Relaxed point defects in Sc2Zr5O13 (R3)

Each is one defect in a periodic cell, named by the atoms that it adds and removes. Nearby atoms may have rearranged, and its site needn't be the most stable one. Unless it was free, the lattice is the bulk crystal's, which may come from another functional.

One Sc vacancy (O52Sc7Zr20, net moment 1 μB), relaxed in r2SCAN:
79
Lattice="4.7849 8.2877 0 4.7849 -8.2877 0 4.7849 2.7626 -11.5799" pbc="T T T"
Sc 8.072 3.704 -11.537
Sc 11.852 5.229 -11.472
O 6.379 2.03 -11.094
O 10.275 3.811 -11.028
O 12.907 1.668 -10.885
O 10.899 7.042 -10.938
O 7.551 5.577 -10.788
O 9.112 -3.564 -10.733
O 10.437 -1.344 -9.801
O 7.881 0.359 -9.704
O 10.694 1.541 -9.654
O 8.206 3.278 -9.575
O 6.952 -3.146 -9.312
O 8.809 7.765 -9.174
Zr 5.922 -1.36 -8.872
Zr 12.741 1.28 -8.87
O 4.775 2.65 -8.941
Zr 10.083 3.535 -8.783
Zr 7.428 6.245 -8.794
Zr 6.78 2.247 -8.665
Zr 8.808 -3.718 -8.57
Zr 9.507 0.007 -8.558
O 9.336 5.418 -8.585
O 6.142 4.685 -8.129
O 6.061 0.495 -7.977
O 12.037 3.071 -7.994
O 8.59 -1.646 -7.785
O 11.442 -0.164 -7.754
O 8.871 1.747 -7.677
O 6.079 -1.553 -6.613
O 10.027 3.733 -6.576
O 7.732 6.039 -6.558
O 3.727 1.29 -6.467
O 6.605 2.561 -6.517
O 8.857 -3.885 -6.413
Zr 5.677 0.508 -5.968
Zr 6.259 4.609 -5.993
Zr 7.18 -5.189 -5.869
Sc 8.026 -1.91 -5.811
Sc 7.237 8.005 -5.771
Sc 8.681 2.215 -5.724
Sc 4.752 -2.779 -5.555
O 7.786 0.196 -5.356
O 5.493 6.618 -5.364
O 10.685 1.487 -5.284
O 6.712 -3.405 -4.841
O 4.38 -0.711 -4.847
O 7.988 4.075 -4.838
O 5.974 1.34 -4.016
O 5.433 4.402 -4.01
O 2.988 2.611 -3.894
O 8.17 -1.743 -3.655
O 2.186 -0.309 -3.637
O 8.798 1.995 -3.481
Zr 5.491 6.41 -3.35
O 4.674 -2.737 -3.324
Zr 6.099 -6.729 -3.065
Zr 7.661 0.258 -3.145
Zr 4.902 2.648 -2.992
Zr 6.661 -2.957 -2.72
Zr 3.954 -0.871 -2.705
Zr 8.284 3.903 -2.709
O 5.657 -4.785 -2.358
O 6.11 -0.918 -2.368
O 9.619 -0.178 -2.33
O 7.174 5.865 -2.207
O 3.978 1.105 -1.966
O 6.556 3.042 -1.892
O 3.706 4.232 -1.815
O 4.214 5.428 -1.546
O 7.562 0.706 -1.051
O 1.454 1.498 -0.98
O 6.319 -2.896 -0.682
O 3.751 -4.191 -0.612
O 4.098 -1.11 -0.593
Sc 9.467 0.208 -0.165
Zr 5.781 -4.867 -0.098
Zr 6.261 -0.802 -0.142
Zr 2.518 -2.488 -0.023
